Relaxed crystal structures

Cs2LiRuI6 (P-3m1), relaxed in r2SCAN+rVV10:
{"group": "P-3m1", "cell": {"a": 7.992, "c": 6.818}, "sites": [["Cs", "2d", "1/3", "2/3", 0.256], ["Li", "1a", 0, 0, 0], ["Ru", "1b", 0, 0, 0.5], ["I", "6i", 0.1618, 0.8382, 0.7293]]}

LiMnI4 (P2/m), relaxed in r2SCAN+rVV10:
{"group": "P2/m", "cell": {"a": 7.011, "b": 4.082, "c": 6.979, "beta": 106.76}, "sites": [["Li", "1a", 0, 0, 0], ["Mn", "1e", 0.5, 0.5, 0], ["I", "2m", 0.2649, 0, 0.7531], ["I", "2n", 0.2578, 0.5, 0.2386]]}

LiMnI4 (P21/c), relaxed in r2SCAN+rVV10:
{"group": "P2_1/c", "cell": {"a": 8.015, "b": 6.656, "c": 14.549, "beta": 90.18}, "sites": [["Li", "4e", 0.122, 1.0033, 0.3863], ["Mn", "4e", 0.6236, 0.5162, 0.8756], ["I", "4e", 0.6164, 0.2574, 0.0445], ["I", "4e", 0.861, 0.7584, 0.9496], ["I", "4e", 0.8619, 0.2997, 0.795], ["I", "4e", 0.3852, 0.2811, 0.7976]]}

Li2Mn3I8 (R-3m), relaxed in r2SCAN+rVV10:
{"group": "R-3m", "cell": {"a": 8.257, "c": 21.957}, "sites": [["Li", "6c", 0, 0, 0.3204], ["Mn", "9d", 0.5, 0, 0.5], ["I", "6c", 0, 0, 0.0922], ["I", "18h", 0.1644, 0.8356, 0.2428]]}

Li2Mn3I8 (R-3m), relaxed in r2SCAN+rVV10:
{"group": "R-3m", "cell": {"a": 8.5, "c": 20.44}, "sites": [["Li", "6c", 0, 0, 0.3922], ["Mn", "9d", 0.5, 0, 0.5], ["I", "6c", 0, 0, 0.2499], ["I", "18h", 0.1554, 0.8446, 0.0873]]}

Li2Mn3I8 (R-3m), relaxed in r2SCAN+rVV10:
{"group": "R-3m", "cell": {"a": 8.298, "c": 20.596}, "sites": [["Li", "3a", 0, 0, 0], ["Li", "3b", 0, 0, 0.5], ["Mn", "9d", 0.5, 0, 0.5], ["I", "6c", 0, 0, 0.247], ["I", "18h", 0.1646, 0.8354, 0.0858]]}

LiMn2I6 (P-31m), relaxed in r2SCAN+rVV10:
{"group": "P-31m", "cell": {"a": 7.034, "c": 6.811}, "sites": [["Li", "1a", 0, 0, 0], ["Mn", "2c", "1/3", "2/3", 0], ["I", "6k", 0.3425, 0, 0.2426]]}

LiMn2I6 (C2/m), relaxed in r2SCAN+rVV10:
{"group": "C2/m", "cell": {"a": 6.983, "b": 12.464, "c": 7.092, "beta": 107.29}, "sites": [["Li", "2c", 0, 0, 0.5], ["Mn", "4g", 0, 0.1619, 0], ["I", "4i", 0.2407, 0, 0.2457], ["I", "8j", 0.2557, 0.3274, 0.2395]]}

Li2FeI4 (P-42m), relaxed in r2SCAN+rVV10:
{"group": "P-42m", "cell": {"a": 6.243, "c": 6.133}, "sites": [["Li", "2e", 0.5, 0, 0], ["Fe", "1b", 0.5, 0.5, 0.5], ["I", "4n", 0.25, 0.25, 0.2641]]}

Li2FeI4 (Pnma), relaxed in r2SCAN+rVV10:
{"group": "Pnma", "cell": {"a": 14.629, "b": 8.536, "c": 6.986}, "sites": [["Li", "4a", 0, 0, 0], ["Li", "4c", 0.2591, 0.25, 1.0115], ["Fe", "4c", 0.0829, 0.25, 0.4014], ["I", "4c", 0.0909, 0.25, 0.7748], ["I", "4c", 0.4199, 0.25, 0.2586], ["I", "8d", 0.1651, 0.0029, 0.2542]]}

Li2FeI4 (P-42m), relaxed in r2SCAN:
{"group": "P-42m", "cell": {"a": 6.364, "c": 6.17}, "sites": [["Li", "2e", 0.5, 0, 0], ["Fe", "1b", 0.5, 0.5, 0.5], ["I", "4n", 0.255, 0.255, 0.262]]}

Li2FeI4 (Pnma), relaxed in r2SCAN:
{"group": "Pnma", "cell": {"a": 14.872, "b": 8.646, "c": 7.052}, "sites": [["Li", "4a", 0, 0, 0], ["Li", "4c", 0.2597, 0.25, 0.0071], ["Fe", "4c", 0.085, 0.25, 0.4002], ["I", "4c", 0.0894, 0.25, 0.772], ["I", "4c", 0.4227, 0.25, 0.2532], ["I", "8d", 0.1656, 0.0064, 0.2505]]}

LiMnI3 (C2/m), relaxed in r2SCAN+rVV10:
{"group": "C2/m", "cell": {"a": 14.317, "b": 4.223, "c": 11.657, "beta": 94.25}, "sites": [["Li", "4i", 0.1538, 0, 0.3988], ["Mn", "4i", 0.4265, 0, 0.2067], ["I", "4i", 0.1342, 0, 0.9209], ["I", "4i", 0.3542, 0, 0.4159], ["I", "4i", 0.3864, 0, 0.7605]]}

LiMnI3 (R-3), relaxed in r2SCAN+rVV10:
{"group": "R-3", "cell": {"a": 7.259, "c": 20.194}, "sites": [["Li", "6c", 0, 0, 0.3462], ["Mn", "6c", 0, 0, 0.1622], ["I", "18f", 0.3252, 0.0089, 0.2486]]}
